Relaxed structures from a DFT study of SiH3F adsorbed on Si-terminated C54-TiSi2(111)

They can include metastable forms and reference structures, such as a clean host or a free molecule. Learned potentials proposed many of the starting structures, and made any amorphous part.

A slab (FH3Si49Ti24), relaxed in rev-vdW-DF2 with the first 30 atoms held:
77
Lattice="11.8869 0 0 -3.2621 11.4608 0 0 0 25" pbc="T T F"
Si 0.07 2.651 6
Si 6.014 2.651 6
Si 2.945 6.471 6
Si 8.889 6.471 6
Si -0.123 10.292 6
Si 5.82 10.292 6
Si 3.042 1.896 6.934
Si 8.986 1.896 6.934
Si -0.026 5.716 6.934
Si 5.917 5.716 6.934
Si 2.849 9.536 6.934
Si 8.792 9.536 6.934
Ti 5.072 0.384 7.256
Ti 11.016 0.384 7.256
Ti 2.004 4.204 7.256
Ti 7.947 4.204 7.256
Ti -1.065 8.024 7.256
Ti 4.879 8.024 7.256
Ti -0.968 3.448 8.19
Ti 4.975 3.448 8.19
Ti 1.907 7.269 8.19
Ti 7.85 7.269 8.19
Ti -1.162 11.089 8.19
Ti 4.782 11.089 8.19
Si 1.062 1.936 8.512
Si 7.005 1.936 8.512
Si 3.937 5.757 8.512
Si 9.88 5.757 8.512
Si 0.868 9.577 8.512
Si 6.812 9.577 8.512
Si 3.779 8.875 9.436
Si 3.994 1.211 9.458
Si 9.937 1.21 9.459
Si 0.924 5.028 9.455
Si 6.87 5.033 9.461
Si -2.14 8.855 9.454
Si 2.914 3.449 9.727
Si 8.867 3.455 9.74
Si -0.143 7.277 9.735
Si 5.769 7.283 9.722
Si 2.727 11.107 9.739
Si 8.67 11.095 9.727
Si -0.056 2.699 10.544
Si 5.898 2.691 10.544
Si 2.834 6.543 10.521
Si 8.804 6.54 10.532
Si -0.248 10.345 10.541
Si 5.69 10.324 10.521
Ti 1.99 1.185 11.12
Ti 7.936 1.172 11.142
Ti -1.071 5.006 11.139
Ti 4.854 4.989 11.113
Ti 1.785 8.826 11.125
Ti 7.752 8.833 11.136
Ti 4.921 0.447 11.899
Ti 10.891 0.461 11.887
Ti 1.849 4.255 11.895
Ti 7.812 4.258 11.906
Ti -1.212 8.096 11.891
Ti 4.754 8.072 11.975
Si 6.704 6.538 12.156
Si 3.807 2.744 12.251
Si 9.76 2.745 12.263
Si 0.736 6.577 12.273
Si -2.323 10.399 12.268
Si 3.595 10.379 12.264
Si 0.208 2.604 12.909
Si 6.137 2.623 12.906
Si 3.056 6.356 12.851
Si 9.01 6.433 12.901
Si 0.014 10.242 12.901
Si 5.935 10.33 12.863
H 5.564 7.545 13.537
Si 4.448 7.867 14.755
H 3.189 8.623 15.022
H 4.42 6.517 15.398
F 5.573 8.714 15.584

A slab (FH3Si49Ti24), relaxed in rev-vdW-DF2 with the first 30 atoms held:
77
Lattice="11.8869 0 0 -3.2621 11.4608 0 0 0 25" pbc="T T F"
Si 0.07 2.651 6
Si 6.014 2.651 6
Si 2.945 6.471 6
Si 8.889 6.471 6
Si -0.123 10.292 6
Si 5.82 10.292 6
Si 3.042 1.896 6.934
Si 8.986 1.896 6.934
Si -0.026 5.716 6.934
Si 5.917 5.716 6.934
Si 2.849 9.536 6.934
Si 8.792 9.536 6.934
Ti 5.072 0.384 7.256
Ti 11.016 0.384 7.256
Ti 2.004 4.204 7.256
Ti 7.947 4.204 7.256
Ti -1.065 8.024 7.256
Ti 4.879 8.024 7.256
Ti -0.968 3.448 8.19
Ti 4.975 3.448 8.19
Ti 1.907 7.269 8.19
Ti 7.85 7.269 8.19
Ti -1.162 11.089 8.19
Ti 4.782 11.089 8.19
Si 1.062 1.936 8.512
Si 7.005 1.936 8.512
Si 3.937 5.757 8.512
Si 9.88 5.757 8.512
Si 0.868 9.577 8.512
Si 6.812 9.577 8.512
Si 0.905 5.055 9.436
Si 3.995 1.213 9.461
Si 9.936 1.208 9.455
Si 6.872 5.035 9.454
Si -2.143 8.852 9.458
Si 3.8 8.851 9.458
Si 2.895 3.464 9.723
Si 8.869 3.458 9.735
Si -0.148 7.287 9.739
Si 5.795 7.276 9.727
Si 2.73 11.097 9.74
Si 8.664 11.09 9.727
Si -0.041 2.724 10.52
Si 5.93 2.721 10.531
Si 2.816 6.505 10.522
Si 8.764 6.526 10.541
Si -0.239 10.332 10.544
Si 5.693 10.341 10.544
Ti 1.979 1.17 11.113
Ti 7.941 1.187 11.14
Ti -1.09 5.007 11.125
Ti 4.877 5.014 11.136
Ti 1.799 8.813 11.142
Ti 7.74 8.826 11.12
Ti 4.938 0.439 11.906
Ti 10.861 0.436 11.895
Ti 7.8 4.277 11.891
Ti -1.216 8.089 11.899
Ti 4.754 8.102 11.887
Ti 1.88 4.252 11.976
Si 3.828 2.718 12.157
Si 9.748 2.758 12.273
Si 0.72 6.559 12.262
Si 6.689 6.579 12.269
Si -2.33 10.386 12.251
Si 3.623 10.386 12.263
Si 0.181 2.538 12.851
Si 6.135 2.615 12.901
Si 9.025 6.424 12.901
Si 3.061 6.511 12.864
Si 5.958 10.246 12.909
Si 0 10.265 12.906
H 2.698 3.706 13.525
Si 1.579 4.047 14.749
H 0.325 4.807 15.031
H 1.547 2.696 15.392
F 2.717 4.884 15.572

A slab (FH3Si49Ti24), relaxed in rev-vdW-DF2 with the first 30 atoms held:
77
Lattice="11.8869 0 0 -3.2621 11.4608 0 0 0 25" pbc="T T F"
Si 0.07 2.651 6
Si 6.014 2.651 6
Si 2.945 6.471 6
Si 8.889 6.471 6
Si -0.123 10.292 6
Si 5.82 10.292 6
Si 3.042 1.896 6.934
Si 8.986 1.896 6.934
Si -0.026 5.716 6.934
Si 5.917 5.716 6.934
Si 2.849 9.536 6.934
Si 8.792 9.536 6.934
Ti 5.072 0.384 7.256
Ti 11.016 0.384 7.256
Ti 2.004 4.204 7.256
Ti 7.947 4.204 7.256
Ti -1.065 8.024 7.256
Ti 4.879 8.024 7.256
Ti -0.968 3.448 8.19
Ti 4.975 3.448 8.19
Ti 1.907 7.269 8.19
Ti 7.85 7.269 8.19
Ti -1.162 11.089 8.19
Ti 4.782 11.089 8.19
Si 1.062 1.936 8.512
Si 7.005 1.936 8.512
Si 3.937 5.757 8.512
Si 9.88 5.757 8.512
Si 0.868 9.577 8.512
Si 6.812 9.577 8.512
Si 3.997 1.21 9.459
Si 9.941 1.211 9.458
Si 0.929 5.031 9.459
Si 6.872 5.031 9.458
Si -2.139 8.851 9.459
Si 3.803 8.851 9.457
Si 2.92 3.452 9.735
Si 8.864 3.453 9.735
Si -0.148 7.273 9.735
Si 5.795 7.273 9.734
Si 2.727 11.092 9.735
Si 8.67 11.093 9.737
Si -0.051 2.701 10.536
Si 5.894 2.703 10.54
Si 2.826 6.523 10.538
Si 8.77 6.522 10.538
Si -0.243 10.343 10.539
Si 5.7 10.344 10.537
Ti 1.991 1.184 11.131
Ti 7.934 1.184 11.123
Ti -1.076 5.004 11.128
Ti 4.867 5.005 11.128
Ti 1.8 8.825 11.127
Ti 7.742 8.824 11.127
Ti 4.928 0.449 11.901
Ti 10.867 0.448 11.902
Ti 1.859 4.27 11.899
Ti 7.799 4.27 11.899
Ti -1.212 8.09 11.9
Ti 4.731 8.089 11.897
Si 3.811 2.751 12.261
Si 9.749 2.752 12.261
Si 0.74 6.572 12.261
Si 6.682 6.571 12.262
Si -2.33 10.391 12.263
Si 3.617 10.391 12.264
Si 0.196 2.615 12.893
Si 6.147 2.603 12.9
Si 3.075 6.427 12.898
Si 9.017 6.427 12.898
Si 0.005 10.249 12.899
Si 5.954 10.232 12.895
H 8.505 1.258 15.193
H 10.878 0.69 15.473
H 5.894 10.47 15.933
Si 9.493 0.462 15.971
F 9.425 0.951 17.508

A slab (FH3Si49Ti24), relaxed in rev-vdW-DF2 with the first 30 atoms held:
77
Lattice="11.8869 0 0 -3.2621 11.4608 0 0 0 25" pbc="T T F"
Si 0.07 2.651 6
Si 6.014 2.651 6
Si 2.945 6.471 6
Si 8.889 6.471 6
Si -0.123 10.292 6
Si 5.82 10.292 6
Si 3.042 1.896 6.934
Si 8.986 1.896 6.934
Si -0.026 5.716 6.934
Si 5.917 5.716 6.934
Si 2.849 9.536 6.934
Si 8.792 9.536 6.934
Ti 5.072 0.384 7.256
Ti 11.016 0.384 7.256
Ti 2.004 4.204 7.256
Ti 7.947 4.204 7.256
Ti -1.065 8.024 7.256
Ti 4.879 8.024 7.256
Ti -0.968 3.448 8.19
Ti 4.975 3.448 8.19
Ti 1.907 7.269 8.19
Ti 7.85 7.269 8.19
Ti -1.162 11.089 8.19
Ti 4.782 11.089 8.19
Si 1.062 1.936 8.512
Si 7.005 1.936 8.512
Si 3.937 5.757 8.512
Si 9.88 5.757 8.512
Si 0.868 9.577 8.512
Si 6.812 9.577 8.512
Si 6.873 5.033 9.449
Si 0.919 5.053 9.45
Si 3.994 1.211 9.456
Si 9.927 1.199 9.452
Si 3.8 8.849 9.457
Si -2.146 8.854 9.455
Si 2.91 3.456 9.744
Si 8.866 3.453 9.727
Si -0.152 7.283 9.73
Si 5.795 7.273 9.729
Si 2.729 11.093 9.737
Si 8.661 11.094 9.726
Si -0.047 2.735 10.53
Si 5.915 2.703 10.522
Si 2.834 6.505 10.54
Si 8.754 6.526 10.535
Si -0.24 10.332 10.542
Si 5.685 10.334 10.548
Ti 1.981 1.177 11.112
Ti 7.937 1.187 11.142
Ti -1.102 5.018 11.115
Ti 4.889 5 11.11
Ti 1.794 8.817 11.134
Ti 7.734 8.824 11.123
Ti 4.935 0.442 11.9
Ti 10.861 0.421 11.906
Ti 7.808 4.275 11.885
Ti -1.218 8.09 11.891
Ti 4.741 8.092 11.888
Ti 1.884 4.261 11.985
Si 3.794 2.721 12.234
Si 9.783 2.772 12.246
Si 0.714 6.57 12.245
Si -2.328 10.376 12.241
Si 6.671 6.566 12.282
Si 3.621 10.385 12.264
Si 0.231 2.458 12.84
Si 6.122 2.631 12.884
Si 9.011 6.438 12.893
Si 3.055 6.488 12.896
Si 5.955 10.236 12.915
Si -0.004 10.273 12.906
H 1.102 3.694 13.591
Si 2.905 4.147 14.516
H 4.331 4.554 14.757
F 2.784 2.648 15.178
H 2.062 4.991 15.429

A slab (FH3Si49Ti24), relaxed in rev-vdW-DF2 with the first 30 atoms held:
77
Lattice="11.8869 0 0 -3.2621 11.4608 0 0 0 25" pbc="T T F"
Si 0.07 2.651 6
Si 6.014 2.651 6
Si 2.945 6.471 6
Si 8.889 6.471 6
Si -0.123 10.292 6
Si 5.82 10.292 6
Si 3.042 1.896 6.934
Si 8.986 1.896 6.934
Si -0.026 5.716 6.934
Si 5.917 5.716 6.934
Si 2.849 9.536 6.934
Si 8.792 9.536 6.934
Ti 5.072 0.384 7.256
Ti 11.016 0.384 7.256
Ti 2.004 4.204 7.256
Ti 7.947 4.204 7.256
Ti -1.065 8.024 7.256
Ti 4.879 8.024 7.256
Ti -0.968 3.448 8.19
Ti 4.975 3.448 8.19
Ti 1.907 7.269 8.19
Ti 7.85 7.269 8.19
Ti -1.162 11.089 8.19
Ti 4.782 11.089 8.19
Si 1.062 1.936 8.512
Si 7.005 1.936 8.512
Si 3.937 5.757 8.512
Si 9.88 5.757 8.512
Si 0.868 9.577 8.512
Si 6.812 9.577 8.512
Si 3.781 8.87 9.437
Si 3.994 1.213 9.459
Si 9.936 1.211 9.459
Si 0.92 5.027 9.455
Si 6.871 5.03 9.461
Si -2.138 8.858 9.452
Si 2.912 3.449 9.727
Si 8.868 3.457 9.741
Si -0.142 7.279 9.737
Si 5.771 7.278 9.723
Si 2.727 11.105 9.74
Si 8.67 11.096 9.727
Si -0.056 2.701 10.544
Si 5.897 2.69 10.543
Si 2.824 6.535 10.513
Si 8.81 6.544 10.526
Si -0.248 10.345 10.543
Si 5.693 10.321 10.526
Ti 1.99 1.186 11.121
Ti 7.937 1.172 11.146
Ti -1.073 5.008 11.143
Ti 4.849 4.991 11.113
Ti 1.787 8.822 11.129
Ti 7.757 8.835 11.128
Ti 4.918 0.451 11.9
Ti 10.891 0.463 11.889
Ti 1.85 4.268 11.895
Ti 7.812 4.262 11.906
Ti -1.216 8.101 11.889
Ti 4.761 8.075 11.965
Si 6.693 6.537 12.169
Si 3.8 2.749 12.255
Si 9.761 2.749 12.262
Si 0.732 6.583 12.281
Si -2.322 10.402 12.271
Si 3.588 10.38 12.252
Si 3.051 6.412 12.847
Si 0.208 2.614 12.91
Si 6.129 2.637 12.905
Si 9.003 6.44 12.897
Si 0.015 10.243 12.903
Si 5.935 10.33 12.868
H 5.719 7.456 13.404
Si 4.576 8.18 14.672
H 3.353 8.972 15.025
H 5.737 8.864 15.34
F 4.445 6.764 15.48
